Relaxed structures from a DFT study of Cl on O's site in amorphous In-Ga-Zn oxide (In:Ga:Zn = 1:1:2)

They can include metastable forms and reference structures, such as a clean host or a free molecule. Learned potentials proposed many of the starting structures, and made any amorphous part.

A periodic cell (ClGa18In18O89Zn36, charge +1), relaxed in r2SCAN:
162
Lattice="12.7268 0 0 0 12.7268 0 0 0 12.7268" pbc="T T T"
O 2.625 3.412 0.11
O 5.229 9.997 0.074
Ga 5.613 11.799 0.181
In 4.504 2.443 0.425
Zn 10.694 9.775 0.43
O 4.384 0.348 0.599
Ga 10.613 2.364 0.698
O 11.191 0.412 0.856
Zn 7.825 0.992 0.866
Ga 2.113 5.013 0.925
In 5.653 5.83 0.922
O 3.524 6.22 0.926
Zn 0.551 0.264 1.034
O 7.835 5.021 1.036
O 12.188 8.595 1.017
Ga 9.648 5.507 1.105
Zn 8.269 10.818 1.139
O 1.232 11.256 1.178
O 10.91 4.142 1.311
O 0.606 2.095 1.546
Zn 2.713 7.913 1.684
O 6.395 1.982 1.75
O 10.68 10.685 2.247
O 6.05 11.554 2.184
O 8.636 12.434 2.234
Zn 7.125 3.678 2.439
O 5.818 7.584 2.377
O 3.786 2.439 2.528
O 9.42 6.605 2.537
Ga 10.515 12.596 2.516
O 1.553 4.584 2.589
O 8.104 9.383 2.593
In 5.476 9.606 2.56
In 4.888 0.607 2.695
O 10.451 1.946 2.684
O 3.375 9.704 2.701
Ga 2.193 11.148 2.695
In 12.381 3.696 2.788
O 5.599 4.87 2.831
Zn 7.746 7.438 2.839
Zn 12.621 8.725 2.893
Zn 1.952 1.904 3.036
O 2.82 0.021 3.312
O 1.567 7.663 3.269
Ga 9.751 9.701 3.487
O 8.3 3.826 3.927
O 12.033 5.47 3.947
Ga 10.572 6.597 3.938
O 10.986 8.395 3.927
O 0.894 10.375 3.899
In 7.428 11.864 3.994
Ga 9.413 2.436 4.101
In 4.324 3.639 4.127
Zn 1.592 5.83 4.093
O 11.468 12.575 4.119
In 5.162 6.598 4.246
O 0.629 2.599 4.396
O 5.643 0.374 4.649
O 8.324 0.959 4.637
O 3.511 5.455 4.664
In 2.433 9.052 4.708
O 6.281 10.117 4.653
O 7.173 6.953 4.786
O 8.947 10.543 4.964
Ga 12.496 11.361 5.037
O 4.335 8.319 5.098
Zn 12.058 1.422 5.213
Zn 3.572 0.13 5.274
O 3.318 2.094 5.426
Zn 7.92 5.104 5.361
O 9.805 5.867 5.409
Zn 6.731 1.831 5.496
O 5.948 3.625 5.504
Zn 7.536 8.801 5.456
O 3.434 10.957 5.6
O 10.427 2.463 5.683
Zn 11.873 5.23 5.926
Ga 4.891 9.917 5.903
O 1.165 5.151 6.007
O 11.709 10.05 6.044
O 0.59 12.677 6.049
Zn 9.308 0.842 6.315
In 1.751 3.182 6.274
O 1.556 8.262 6.382
O 11.625 7.209 7.009
O 8.676 8.614 7
Ga 12.63 8.748 6.958
In 9.85 10.38 6.987
Zn 2.06 6.507 7.075
Zn 9.557 6.77 7.061
O 10.409 12.34 7.132
O 7.934 1.916 7.177
Zn 5.199 3.257 7.192
Zn 9.598 3.462 7.43
O 8.287 4.973 7.376
O 0.427 2.234 7.618
O 5.524 9.526 7.562
O 11.364 4.586 7.668
O 3.901 6.512 7.677
Ga 0.6 0.406 7.797
O 5.346 1.371 7.849
O 3.299 3.495 7.984
Ga 7.055 1.065 8.571
Ga 11.764 6.238 8.629
Zn 4.982 7.893 8.555
O 0.16 9.542 8.587
O 2.211 0.099 8.74
Zn 10.465 0.341 8.836
Ga 3.935 5.121 8.803
Zn 6.1 10.775 8.83
O 7.539 12.028 8.791
In 3.63 1.521 8.947
O 5.686 4.362 8.891
Ga 7.326 5.319 8.921
O 0.964 6.544 8.864
O 10.246 2.327 8.992
O 6.776 7.072 8.954
O 9.911 6.931 9.106
In 8.384 8.397 9.134
O 9.79 10.04 9.211
In 12.094 3.259 9.271
O 12.425 12.567 9.34
In 1.598 8.48 9.65
O 3.676 8.401 10.036
Zn 11.533 9.634 10.036
O 7.262 1.947 10.155
O 11.719 5.196 10.205
O 7.065 9.648 10.226
Ga 1.382 12.167 10.291
O 1.106 3.387 10.405
O 8.256 4.697 10.43
Cl 4.677 11.861 10.354
Zn 5.867 3.183 10.489
O 3.22 5.502 10.454
O 9.704 0.14 10.598
Zn 9.135 2.108 10.649
Zn 0.975 5.466 10.619
Zn 9.886 5.72 10.716
In 8.448 11.228 10.725
O 4.179 2.236 10.784
O 1.903 10.505 10.779
Zn 2.938 3.679 10.956
O 12.693 8.252 11.018
In 11.554 0.124 11.52
Zn 3.684 9.826 11.498
O 0.978 0.5 11.743
O 11.51 2.303 11.733
Zn 3.733 7.039 11.653
O 11.751 10.761 11.698
Zn 6.407 8.752 11.769
O 5.691 7.071 12.015
Zn 0.756 2.543 12.204
Zn 7.71 3.97 12.157
O 5.708 3.968 12.341
O 8.955 9.897 12.34
O 10.229 6.498 12.425
O 7.33 12.179 12.419
O 0.864 5.744 12.528
Zn 12.111 6.99 12.496
In 0.782 9.723 12.481
O 2.58 8.582 12.622
O 8.87 2.375 12.652

A periodic cell (ClGa18In18O89Zn36, charge +1), relaxed in HSE06:
162
Lattice="12.7268 0 0 0 12.7268 0 0 0 12.7268" pbc="T T T"
O 2.633 3.408 0.108
Ga 5.597 11.765 0.199
In 4.503 2.443 0.427
Zn 10.707 9.813 0.434
O 4.409 0.357 0.597
Ga 10.591 2.341 0.739
O 11.193 0.383 0.872
Zn 7.811 0.972 0.87
Ga 2.13 5.014 0.907
In 5.647 5.829 0.91
O 3.528 6.227 0.915
Zn 0.53 0.27 1.031
O 7.841 5.025 1.039
O 12.202 8.618 1.011
Ga 9.656 5.491 1.122
Zn 8.228 10.779 1.158
O 1.229 11.264 1.174
O 10.894 4.112 1.375
O 0.6 2.106 1.561
Zn 2.722 7.931 1.662
O 6.396 1.974 1.764
O 6.011 11.486 2.191
O 8.605 12.396 2.249
O 10.668 10.681 2.259
Zn 7.123 3.684 2.436
O 5.819 7.6 2.377
O 3.801 2.439 2.527
O 9.427 6.595 2.545
Ga 10.487 12.583 2.523
O 1.579 4.609 2.578
O 8.106 9.373 2.639
In 4.901 0.605 2.679
O 10.363 1.883 2.669
O 3.361 9.72 2.682
Ga 2.186 11.158 2.685
In 12.425 3.738 2.779
O 5.596 4.879 2.813
Zn 7.751 7.434 2.826
In 5.445 9.584 2.757
Zn 12.628 8.733 2.888
Zn 1.962 1.91 3.042
O 2.83 0.022 3.295
O 1.582 7.681 3.263
Ga 9.757 9.702 3.501
O 8.288 3.814 3.938
O 12.049 5.489 3.943
Ga 10.585 6.605 3.934
O 10.995 8.398 3.919
O 0.902 10.392 3.904
In 7.433 11.861 3.999
Ga 9.386 2.416 4.102
In 4.326 3.638 4.119
Zn 1.625 5.848 4.087
O 11.463 12.565 4.115
In 5.181 6.585 4.223
O 0.617 2.622 4.383
O 5.632 0.358 4.626
O 8.303 0.941 4.652
O 3.543 5.461 4.654
In 2.435 9.065 4.692
O 6.303 10.157 4.724
O 7.169 6.959 4.783
O 4.38 8.38 4.971
O 8.958 10.536 4.978
Ga 12.495 11.367 5.041
Zn 3.577 0.128 5.242
Zn 12.055 1.426 5.179
O 3.286 2.101 5.386
Zn 7.955 5.121 5.353
O 9.821 5.888 5.406
Zn 6.715 1.807 5.517
O 5.921 3.589 5.495
Zn 7.561 8.8 5.463
O 3.431 10.949 5.599
O 10.416 2.445 5.665
Zn 11.901 5.256 5.924
Ga 4.881 9.924 5.932
O 1.192 5.148 6.002
O 11.726 10.051 6.053
O 0.572 12.688 6.053
Zn 9.312 0.835 6.313
In 1.758 3.184 6.267
O 1.575 8.264 6.359
O 11.649 7.212 7.008
O 8.694 8.616 7.008
Ga 12.654 8.748 6.953
In 9.869 10.369 6.991
Zn 2.057 6.513 7.089
Zn 9.574 6.767 7.07
O 10.381 12.324 7.149
O 7.948 1.911 7.187
Zn 5.214 3.276 7.208
Zn 9.591 3.45 7.435
O 8.291 4.977 7.379
O 0.437 2.253 7.603
O 5.5 9.52 7.577
O 11.362 4.597 7.653
O 3.901 6.495 7.683
Ga 0.606 0.43 7.792
O 5.375 1.375 7.835
O 3.311 3.475 7.99
Ga 7.073 1.068 8.584
Ga 11.768 6.244 8.626
Zn 4.981 7.876 8.563
O 0.175 9.529 8.583
O 2.201 0.138 8.746
Zn 10.477 0.335 8.847
Ga 3.929 5.104 8.807
Zn 6.104 10.773 8.843
O 7.536 12.034 8.822
In 3.678 1.488 8.942
O 5.692 4.377 8.894
Ga 7.335 5.329 8.926
O 0.961 6.552 8.869
O 10.27 2.326 9
O 6.794 7.08 8.951
O 9.922 6.942 9.108
In 8.397 8.402 9.128
In 12.101 3.277 9.226
O 9.793 10.035 9.207
O 12.429 12.582 9.327
In 1.584 8.476 9.666
O 3.649 8.388 10.025
Zn 11.54 9.647 10.03
O 7.281 1.976 10.149
O 11.717 5.189 10.182
O 7.086 9.638 10.22
Cl 4.661 11.901 10.288
Ga 1.367 12.188 10.285
O 1.067 3.381 10.413
O 8.251 4.721 10.441
O 3.207 5.472 10.449
Zn 5.865 3.189 10.489
O 9.706 0.124 10.607
Zn 0.961 5.454 10.623
Zn 9.155 2.093 10.668
Zn 9.895 5.727 10.718
In 8.44 11.225 10.743
O 4.182 2.239 10.766
O 1.888 10.527 10.768
Zn 2.904 3.642 10.942
O 12.691 8.263 11.02
In 11.541 0.129 11.538
Zn 3.65 9.837 11.465
Zn 3.726 7.029 11.64
O 0.952 0.507 11.739
Zn 6.368 8.746 11.747
O 11.763 10.775 11.69
O 11.476 2.288 11.781
O 5.684 7.052 12.006
Zn 0.719 2.547 12.211
Zn 7.715 3.967 12.164
O 5.713 3.952 12.355
O 10.257 6.456 12.443
O 8.966 9.919 12.352
O 7.308 12.16 12.432
O 0.858 5.731 12.533
Zn 12.124 7.008 12.509
In 0.782 9.741 12.473
O 2.549 8.578 12.597
O 8.859 2.366 12.669
O 5.186 10.011 12.686

A periodic cell (ClGa18In18O89Zn36, charge -1), relaxed in r2SCAN:
162
Lattice="12.7268 0 0 0 12.7268 0 0 0 12.7268" pbc="T T T"
O 5.187 9.92 -0.001
In 4.471 2.323 0.324
Ga 5.62 11.653 0.329
Ga 10.55 2.404 0.602
Zn 10.764 9.869 0.6
O 4.385 0.235 0.692
Ga 2.121 4.988 0.837
O 11.14 0.477 0.863
Zn 7.792 0.958 0.853
In 5.668 5.817 0.889
O 3.529 6.21 0.907
Zn 0.504 0.299 1.049
O 7.792 4.976 0.977
Ga 9.566 5.559 1.045
O 12.203 8.58 1.081
O 10.827 4.184 1.213
O 1.112 11.266 1.221
Zn 8.227 10.77 1.253
O 0.57 2.142 1.513
Zn 2.751 7.952 1.707
O 6.369 1.937 1.761
O 8.674 12.467 2.226
O 5.906 7.607 2.33
O 6.035 11.404 2.262
Zn 7.085 3.632 2.424
O 10.785 10.78 2.405
O 3.736 2.387 2.477
O 1.505 4.607 2.509
O 9.348 6.665 2.488
Ga 10.536 12.696 2.578
O 10.46 2.07 2.681
In 12.305 3.726 2.712
O 3.34 9.813 2.696
Ga 2.093 11.163 2.719
In 4.817 0.541 2.781
O 5.552 4.823 2.777
O 8.175 9.501 2.837
Zn 1.878 1.988 2.992
Zn 7.752 7.581 2.991
Zn 12.682 8.762 2.975
In 5.423 9.562 3.089
O 2.655 0.07 3.333
O 1.644 7.741 3.321
Ga 9.819 9.851 3.693
O 11.934 5.492 3.839
O 8.243 3.979 3.918
Ga 10.531 6.668 3.855
Zn 1.587 5.885 4.002
O 11.001 8.444 3.976
O 0.896 10.395 4.01
In 7.516 11.933 3.999
Ga 9.391 2.603 4.072
In 4.236 3.605 4.061
In 5.145 6.511 4.134
O 11.577 0.026 4.169
O 0.574 2.698 4.38
O 8.348 1.122 4.527
O 5.722 0.316 4.625
O 3.465 5.431 4.606
O 4.565 8.406 4.716
In 2.639 9.166 4.815
O 7.075 6.967 4.909
O 6.377 10.363 4.957
O 9.174 10.974 5.024
Ga 12.461 11.426 5.089
Zn 12.044 1.582 5.345
Zn 2.753 0.161 5.357
Zn 7.946 5.213 5.42
O 9.818 6.013 5.416
Zn 6.694 1.836 5.461
O 3.134 2.114 5.48
O 5.681 3.452 5.558
O 3.447 11.085 5.644
O 10.37 2.614 5.681
O 1.07 5.334 5.893
Zn 11.815 5.343 5.856
Zn 6.834 8.646 5.997
O 11.644 10.161 6.137
O 0.825 12.605 6.082
Zn 9.353 0.856 6.182
Ga 5.166 11.033 6.233
In 1.606 3.363 6.284
O 1.609 8.383 6.403
Zn 9.696 7.164 6.905
Zn 4.551 2.817 6.993
Zn 2.034 6.564 7.05
O 11.682 7.327 7.016
O 8.584 8.772 7.021
Ga 12.671 8.889 6.97
O 7.814 1.638 7.076
In 9.699 10.598 7.116
O 10.562 12.504 7.107
O 8.197 4.808 7.319
Zn 9.659 3.554 7.395
O 5.608 9.48 7.412
O 0.226 2.191 7.452
O 11.431 4.62 7.619
O 5.614 12.272 7.582
O 3.874 6.652 7.65
Ga 0.666 0.436 7.838
O 3.044 3.854 7.778
Ga 7.11 0.578 8.345
Zn 4.979 7.956 8.527
Ga 11.768 6.252 8.597
O 0.239 9.615 8.626
Ga 3.936 5.185 8.706
O 8.005 11.7 8.674
O 2.237 0.099 8.794
Zn 10.477 0.413 8.846
In 4.119 1.016 8.765
Ga 7.25 5.245 8.837
O 0.951 6.577 8.845
O 6.793 7.048 8.837
Zn 6.28 10.662 8.81
O 10.152 2.384 8.974
O 5.606 4.378 8.959
O 9.901 6.855 8.998
In 8.424 8.331 9.153
In 12.029 3.251 9.282
O 9.884 9.927 9.297
O 12.445 12.648 9.379
In 1.621 8.474 9.662
O 7.083 1.603 9.896
O 3.686 8.378 10.055
Zn 11.605 9.637 10.086
O 11.712 5.203 10.177
Zn 5.793 2.994 10.322
O 1.068 3.369 10.327
O 8.241 4.587 10.339
O 7.149 9.57 10.291
Ga 1.427 12.21 10.337
O 3.167 5.414 10.401
Cl 4.804 11.74 10.389
Zn 8.892 2.024 10.511
O 9.704 0.136 10.607
Zn 1.022 5.426 10.568
Zn 9.857 5.643 10.647
Zn 2.954 3.477 10.71
O 4.15 2.009 10.754
O 1.917 10.533 10.836
In 8.583 11.116 10.82
O 12.713 8.262 11.04
In 11.561 0.154 11.524
Zn 3.657 9.793 11.529
Zn 3.717 6.932 11.606
O 11.534 2.328 11.698
O 0.986 0.521 11.792
Zn 6.317 8.686 11.765
O 11.76 10.791 11.754
O 5.689 6.957 11.916
Zn 7.628 3.939 12.081
Zn 0.778 2.569 12.165
O 5.686 3.851 12.25
O 10.181 6.505 12.342
O 8.806 2.327 12.542
O 0.838 5.729 12.479
Zn 12.084 6.985 12.481
In 0.782 9.715 12.515
O 9.043 9.896 12.492
O 7.32 12.084 12.485
O 2.545 8.541 12.632
O 2.629 3.405 12.703

A periodic cell (ClGa18In18O89Zn36, charge -1), relaxed in HSE06:
162
Lattice="12.7268 0 0 0 12.7268 0 0 0 12.7268" pbc="T T T"
In 4.461 2.331 0.322
Ga 5.609 11.653 0.333
Ga 10.54 2.39 0.643
Zn 10.778 9.906 0.584
O 4.397 0.252 0.696
Ga 2.122 4.996 0.823
O 11.146 0.457 0.879
Zn 7.782 0.954 0.861
In 5.66 5.812 0.887
O 3.529 6.212 0.893
Zn 0.492 0.301 1.047
O 7.795 4.984 0.98
Ga 9.571 5.549 1.061
O 12.213 8.606 1.067
Zn 8.215 10.768 1.248
O 1.132 11.274 1.214
O 10.816 4.166 1.267
O 0.565 2.145 1.536
Zn 2.762 7.963 1.693
O 6.368 1.94 1.769
O 8.661 12.45 2.236
O 5.894 7.62 2.333
O 6.024 11.384 2.256
Zn 7.087 3.645 2.421
O 10.778 10.782 2.398
O 3.747 2.399 2.483
O 1.506 4.634 2.494
O 9.342 6.65 2.5
Ga 10.521 12.687 2.587
O 10.419 2.029 2.681
In 12.332 3.753 2.711
O 3.348 9.819 2.691
Ga 2.111 11.17 2.708
In 4.834 0.557 2.768
O 5.556 4.84 2.772
O 8.179 9.488 2.821
Zn 1.888 1.988 2.997
Zn 7.744 7.577 2.983
Zn 12.688 8.763 2.964
In 5.414 9.565 3.103
O 2.672 0.071 3.324
O 1.653 7.753 3.311
Ga 9.817 9.84 3.668
O 11.936 5.502 3.839
O 8.231 3.939 3.938
Ga 10.531 6.67 3.855
Zn 1.613 5.896 3.996
O 11.003 8.441 3.952
O 0.916 10.408 4
In 7.514 11.912 3.999
Ga 9.374 2.564 4.083
In 4.256 3.61 4.057
In 5.144 6.526 4.121
O 11.577 0.011 4.171
O 0.566 2.716 4.375
O 8.347 1.081 4.547
O 5.726 0.301 4.594
O 3.489 5.428 4.588
O 4.55 8.405 4.705
In 2.639 9.172 4.803
O 7.061 6.96 4.905
O 6.372 10.355 4.957
O 9.17 10.934 5.014
Ga 12.486 11.428 5.081
Zn 2.763 0.152 5.347
Zn 12.038 1.584 5.31
Zn 7.954 5.21 5.412
O 9.818 6.016 5.408
Zn 6.687 1.799 5.47
O 3.119 2.12 5.465
O 5.67 3.413 5.551
O 3.453 11.072 5.643
O 10.357 2.58 5.686
O 1.092 5.329 5.888
Zn 11.839 5.374 5.853
Zn 6.853 8.646 5.998
O 11.684 10.152 6.122
O 0.828 12.612 6.085
Zn 9.332 0.843 6.213
Ga 5.165 11.012 6.246
In 1.613 3.364 6.273
O 1.613 8.373 6.375
Zn 9.685 7.113 6.934
Zn 4.53 2.801 6.986
O 11.684 7.325 7.013
O 8.601 8.757 7.016
Ga 12.691 8.872 6.966
O 7.793 1.623 7.095
Zn 2.041 6.567 7.055
In 9.76 10.539 7.07
O 10.514 12.46 7.127
O 8.213 4.828 7.328
O 0.248 2.204 7.448
Zn 9.662 3.551 7.397
O 5.619 9.476 7.418
O 11.433 4.63 7.605
O 5.615 12.266 7.568
O 3.878 6.643 7.659
Ga 0.679 0.451 7.835
O 3.039 3.859 7.768
Ga 7.082 0.594 8.382
Zn 4.984 7.948 8.523
Ga 11.771 6.258 8.595
O 0.252 9.601 8.615
Ga 3.938 5.174 8.704
O 2.231 0.112 8.807
In 4.11 1.014 8.787
Ga 7.257 5.255 8.847
O 0.946 6.59 8.848
O 6.815 7.057 8.837
Zn 6.267 10.668 8.825
O 7.945 11.734 8.785
Zn 10.484 0.393 8.858
O 10.18 2.377 8.975
O 5.612 4.398 8.969
O 9.911 6.876 9.011
In 8.432 8.351 9.142
In 12.042 3.264 9.234
O 9.887 9.941 9.253
O 12.447 12.657 9.365
In 1.609 8.475 9.677
O 7.092 1.648 9.911
O 3.665 8.373 10.048
Zn 11.606 9.667 10.069
O 11.711 5.193 10.152
Zn 5.782 3.013 10.327
O 1.042 3.361 10.325
O 7.161 9.551 10.295
Ga 1.403 12.215 10.335
O 8.24 4.607 10.351
O 3.16 5.402 10.391
Cl 4.794 11.763 10.386
Zn 8.911 2.015 10.525
O 9.716 0.133 10.622
Zn 1.011 5.417 10.564
Zn 2.927 3.469 10.715
Zn 9.867 5.652 10.652
O 4.148 2.022 10.766
O 1.906 10.545 10.827
In 8.555 11.136 10.823
O 12.709 8.283 11.037
In 11.551 0.17 11.542
Zn 3.641 9.796 11.514
Zn 3.725 6.923 11.591
O 11.518 2.324 11.75
O 11.78 10.813 11.738
O 0.965 0.524 11.787
Zn 6.318 8.682 11.766
O 5.688 6.955 11.932
Zn 7.631 3.941 12.09
Zn 0.753 2.572 12.172
O 5.684 3.849 12.274
O 10.202 6.478 12.361
O 0.836 5.732 12.472
Zn 12.094 7.008 12.486
In 0.786 9.733 12.507
O 9.056 9.932 12.477
O 7.303 12.086 12.49
O 8.806 2.327 12.562
O 2.53 8.555 12.623
O 2.618 3.403 12.708
O 5.18 9.934 12.689

A periodic cell (Ga18In18O90Zn36), relaxed in r2SCAN:
162
Lattice="12.7268 0 0 0 12.7268 0 0 0 12.7268" pbc="T T T"
O 5.269 10.023 0.004
In 4.5 2.412 0.445
Zn 10.725 9.894 0.542
O 4.435 0.279 0.604
Ga 10.592 2.394 0.724
Ga 2.117 4.946 0.849
O 11.185 0.454 0.926
Zn 7.805 0.965 0.899
In 5.658 5.793 0.929
O 3.521 6.173 0.889
O 7.84 4.996 1.033
O 12.196 8.611 1.033
Zn 0.539 0.279 1.067
Ga 9.636 5.53 1.096
Zn 8.089 10.872 1.249
O 1.213 11.269 1.16
O 10.909 4.177 1.293
O 0.623 2.112 1.545
Zn 2.617 7.825 1.64
O 6.383 1.982 1.747
In 5.328 9.593 2.12
O 5.846 7.611 2.338
O 8.691 12.477 2.266
Zn 7.131 3.661 2.438
O 10.852 10.751 2.367
O 6.192 11.41 2.375
O 3.812 2.393 2.55
O 1.546 4.575 2.53
O 9.397 6.593 2.555
Ga 10.549 12.638 2.615
In 4.952 0.495 2.708
O 10.521 2.045 2.746
O 8.218 9.406 2.72
O 3.334 9.698 2.651
Ga 2.174 11.146 2.669
In 12.369 3.684 2.789
O 5.628 4.888 2.856
Zn 7.766 7.524 2.883
Zn 12.653 8.779 2.911
Zn 1.965 1.936 3.01
O 2.792 0.02 3.296
O 1.59 7.666 3.277
Ga 9.85 9.764 3.557
O 12.037 5.469 3.921
Ga 10.595 6.619 3.914
O 0.926 10.378 3.903
O 8.206 3.796 4.016
O 11.042 8.398 3.955
Ga 9.438 2.491 4.146
In 4.352 3.638 4.114
Zn 1.585 5.817 4.051
In 7.461 11.835 4.119
In 5.149 6.649 4.229
O 11.613 12.71 4.195
O 0.684 2.636 4.412
O 5.771 0.418 4.601
O 8.426 0.985 4.648
O 3.511 5.472 4.603
In 2.523 9.063 4.701
O 7.163 6.933 4.804
O 9.184 10.758 4.966
O 4.469 8.42 5.099
Ga 12.592 11.419 5.057
Zn 3.032 0.074 5.337
Zn 12.104 1.554 5.339
O 6.543 10.301 5.276
Zn 6.803 1.882 5.439
Zn 7.965 5.154 5.389
O 9.839 5.899 5.403
O 3.275 2.029 5.556
O 5.768 3.484 5.636
Zn 7.471 8.695 5.581
O 3.405 10.929 5.575
O 10.435 2.556 5.733
Zn 11.881 5.281 5.919
O 1.156 5.21 5.975
Ga 4.918 10.028 6.037
O 11.792 10.112 6.06
O 0.938 12.586 6.069
Zn 9.364 0.838 6.315
In 1.74 3.257 6.335
O 1.599 8.277 6.359
Ga 12.681 8.772 6.943
Zn 4.658 2.675 7.021
O 11.666 7.236 7.013
O 8.765 8.624 6.997
In 9.903 10.424 6.965
Zn 2.09 6.523 7.063
Zn 9.615 6.774 7.084
O 7.962 1.885 7.186
O 10.498 12.385 7.153
Zn 9.579 3.476 7.44
O 8.317 5.015 7.388
O 0.295 2.166 7.469
O 11.386 4.622 7.667
O 3.918 6.55 7.665
Ga 0.764 0.413 7.811
O 5.214 9.662 7.811
O 3.178 3.599 7.933
O 5.322 1.125 8.01
Ga 7.114 1.065 8.585
Ga 11.803 6.265 8.645
Zn 4.966 7.893 8.572
O 0.183 9.542 8.594
Ga 3.978 5.086 8.71
O 2.277 0.083 8.887
Zn 10.538 0.384 8.855
Ga 7.294 5.325 8.917
O 0.99 6.547 8.86
O 6.807 7.114 8.912
O 10.225 2.361 9.012
O 5.69 4.395 8.968
O 7.474 12.019 8.959
O 9.966 6.966 9.125
In 8.431 8.42 9.12
Zn 6.013 10.785 9.076
In 12.075 3.274 9.229
O 9.814 10.076 9.218
O 12.463 12.591 9.29
In 4.145 0.536 9.551
In 1.598 8.46 9.661
Zn 11.543 9.641 10.041
O 3.656 8.32 10.088
O 7.247 1.964 10.177
O 11.748 5.205 10.21
O 7.144 9.618 10.299
Ga 1.28 12.133 10.325
O 1.057 3.342 10.366
O 8.265 4.727 10.429
O 3.214 5.356 10.406
Zn 5.822 3.211 10.471
O 9.73 0.167 10.596
Zn 1.051 5.414 10.592
O 4.795 11.576 10.587
Zn 9.12 2.116 10.673
Zn 2.93 3.437 10.717
Zn 9.908 5.717 10.709
O 1.915 10.502 10.775
In 8.494 11.24 10.793
O 4.257 2.07 10.892
O 12.687 8.268 11.024
Zn 3.697 9.834 11.411
In 11.523 0.149 11.596
Zn 3.712 6.915 11.609
Zn 6.378 8.66 11.703
O 11.78 10.792 11.699
O 0.944 0.497 11.77
O 11.497 2.315 11.77
O 5.67 7.016 12.009
Zn 7.694 3.959 12.136
Zn 0.75 2.543 12.193
Ga 5.487 11.879 12.343
O 5.703 3.952 12.36
O 10.223 6.521 12.419
O 7.275 12.222 12.383
O 0.889 5.774 12.491
Zn 12.109 6.995 12.486
In 0.797 9.712 12.488
O 8.992 10.045 12.491
O 2.607 8.6 12.632
O 8.858 2.367 12.678
O 2.628 3.374 12.716
